Relaxed point defects in MoPt3Si4 (Pnma)

Each is one defect in a periodic cell, named by the atoms that it adds and removes. Nearby atoms may have rearranged, and its site needn't be the most stable one. Unless it was free, the lattice is the bulk crystal's, which may come from another functional.

One interstitial F atom (FMo16Pt48Si64), relaxed in PBEsol with the lattice free:
129
Lattice="-0.0625 7.0211 -24.4166 -5.4435 -0.0329 24.3931 0.1404 -0.0536 48.8178" pbc="T T T"
Pt -0.057 6.122 -14.054
Si -1.06 6.111 -11.747
Pt -0.081 4.282 -10.405
Mo -2.781 6.107 -7.069
Si -1.77 4.377 -5.514
Pt -2.741 6.108 -4.141
Si -0.847 6.114 -2.658
Si -0.848 2.62 -2.65
Pt -2.717 4.375 -1.816
Si -3.707 6.112 -0.476
Si -1.735 4.368 0.484
Pt -2.721 6.113 1.822
Si -0.961 2.622 3.559
Si -0.958 6.117 3.553
Pt -2.703 4.365 4.129
Si -3.661 6.115 5.486
Si -0.908 2.625 6.679
Si -0.916 6.124 6.665
Mo -2.709 4.367 7.042
Si -3.725 2.614 8.608
Si -3.727 6.116 8.603
Si -1.865 0.866 9.5
Si -1.866 4.371 9.501
Pt -0.003 2.661 10.345
Pt 0.021 6.135 10.372
Pt -2.744 2.597 10.997
Pt -2.732 6.131 10.966
Si -4.502 4.333 11.653
Si -0.986 2.657 12.643
Si -1.015 6.147 12.688
Pt -2.761 4.356 13.328
Pt -2.759 0.861 13.378
Pt -0.025 0.898 14.003
Pt 0.003 4.376 14.031
Si -4.013 6.113 14.384
Si -3.515 2.625 14.892
F -2.702 6.59 15.427
Si -1.698 0.824 15.79
Si -1.593 4.249 15.865
Pt -5.449 6.039 16.336
Pt -5.379 2.689 16.368
Mo -2.67 2.561 17.375
Mo -2.653 6.048 17.517
Si -4.488 0.851 17.737
Si -4.428 4.364 17.781
Si -1.705 0.82 18.909
Si -1.72 4.307 18.979
Mo -5.424 2.593 19.298
Mo -5.404 6.083 19.308
Pt -2.671 2.557 20.297
Pt -2.666 6.073 20.338
Si -4.422 0.828 20.863
Si -4.405 4.32 20.873
Si -0.77 2.58 21.756
Si -0.76 6.087 21.773
Pt -2.652 0.826 22.598
Pt -2.645 4.319 22.612
Pt -5.411 0.842 23.246
Pt -5.409 4.335 23.239
Si -3.637 2.578 23.937
Si -3.631 6.081 23.93
Si -1.668 0.838 24.899
Si -1.661 4.334 24.901
Pt -5.409 2.586 25.576
Pt -5.403 6.084 25.569
Pt -2.654 2.586 26.235
Pt -2.65 6.089 26.23
Si -4.533 0.838 27.074
Si -4.53 4.337 27.067
Si -0.891 2.594 27.965
Si -0.888 6.092 27.964
Pt -2.638 0.844 28.541
Pt -2.634 4.342 28.531
Mo -5.393 0.843 29.522
Mo -5.39 4.34 29.516
Si -3.595 2.595 29.894
Si -3.593 6.095 29.889
Si -0.848 2.596 31.08
Si -0.831 6.096 31.08
Mo -2.638 4.356 31.437
Mo -2.649 0.849 31.453
Pt -5.405 0.844 32.447
Pt -5.405 4.354 32.433
Si -3.665 2.612 33.002
Si -3.666 6.096 33.014
Si -1.799 0.869 33.907
Si -1.791 4.389 33.87
Pt 0.086 2.56 34.754
Pt -2.678 2.698 35.321
Pt -2.668 6.1 35.411
Si -4.494 0.866 36.019
Si -4.463 4.364 36.116
Si -0.921 2.545 37.012
Pt -2.731 0.987 37.548
Pt -2.688 4.344 37.764
Pt 0.067 0.847 38.449
Si -3.465 2.546 39.274
Si -3.522 6.076 39.277
Si -1.659 4.318 40.173
Si -1.389 0.968 40.34
Pt -5.34 2.529 40.751
Pt -5.384 6.069 40.77
Mo -2.613 2.565 41.776
Si -4.405 0.775 42.131
Si -4.428 4.304 42.135
Si -1.669 0.824 43.386
Mo -5.351 2.544 43.695
Mo -5.378 6.06 43.7
Pt -2.602 2.589 44.697
Si -4.334 0.821 45.28
Si -4.349 4.315 45.263
Pt -2.578 0.81 47.013
Pt -5.335 4.299 47.646
Pt -5.341 0.805 47.651
Si -3.563 2.563 48.338
Si -1.598 0.817 49.313
Pt -5.335 2.558 49.981
Pt -5.333 6.055 49.979
Pt -2.585 2.572 50.642
Si -4.462 0.812 51.481
Si -4.459 4.308 51.479
Pt -2.567 0.821 52.948
Mo -5.326 0.817 53.926
Mo -5.321 4.311 53.924
Si -3.527 2.565 54.312
Mo -2.569 0.818 55.866
Pt -5.338 0.812 56.84
Pt -5.325 4.305 56.839
Si -4.364 0.808 60.528
